Relaxed crystal structures

CsAgBr3 (Pm-3m), relaxed in r2SCAN:
{"group": "Pm-3m", "cell": {"a": 5.418}, "sites": [["Cs", "1a", 0, 0, 0], ["Ag", "1b", 0.5, 0.5, 0.5], ["Br", "3c", 0, 0.5, 0.5]]}

CsAgBr3 (I4/mcm), relaxed in r2SCAN:
{"group": "I4/mcm", "cell": {"a": 7.771, "c": 10.738}, "sites": [["Cs", "4a", 0, 0, 0.25], ["Ag", "4d", 0, 0.5, 0], ["Br", "4b", 0, 0.5, 0.25], ["Br", "8h", 0.2344, 0.7344, 0]]}

CsAgBr3 (C2221), relaxed in r2SCAN:
{"group": "C222_1", "cell": {"a": 7.79, "b": 13.117, "c": 13.082}, "sites": [["Cs", "4a", 0.0132, 0, 0], ["Cs", "4b", 0, 0.6757, 0.25], ["Ag", "8c", 0.0145, 0.3408, 0.1209], ["Br", "4a", 0.5099, 0, 0], ["Br", "8c", 0.2812, 0.2389, 0.9915], ["Br", "4b", 0, 0.1815, 0.25], ["Br", "8c", 0.2542, 0.4273, 0.2266]]}

CsAgBr3 (Cmc21), relaxed in r2SCAN:
{"group": "Cmc2_1", "cell": {"a": 7.568, "b": 13.46, "c": 13.061}, "sites": [["Cs", "4a", 0, 0.0057, 0], ["Cs", "4a", 0, 0.6591, 0.2459], ["Ag", "4a", 0, 0.3343, 0.1163], ["Ag", "4a", 0, 0.3202, 0.3747], ["Br", "4a", 0, 0.5222, 0.9857], ["Br", "8b", 0.2358, 0.2564, 0.0002], ["Br", "4a", 0, 0.1556, 0.2709], ["Br", "8b", 0.2473, 0.4087, 0.2314]]}

CsAgBr3 (P63/mmc), relaxed in r2SCAN:
{"group": "P6_3/mmc", "cell": {"a": 7.62, "c": 12.855}, "sites": [["Cs", "2a", 0, 0, 0], ["Cs", "2c", "1/3", "2/3", 0.25], ["Ag", "4f", "1/3", "2/3", 0.6217], ["Br", "6g", 0.5, 0, 0], ["Br", "6h", 0.8337, 0.6674, 0.25]]}

CsAgBr3 (C2/m), relaxed in r2SCAN:
{"group": "C2/m", "cell": {"a": 13.212, "b": 7.497, "c": 6.751, "beta": 89.22}, "sites": [["Cs", "4i", 0.6678, 0, 0.2447], ["Ag", "2a", 0, 0, 0], ["Ag", "2c", 0, 0, 0.5], ["Br", "4i", 0.1716, 0, 0.3039], ["Br", "8j", 0.9176, 0.2506, 0.2239]]}
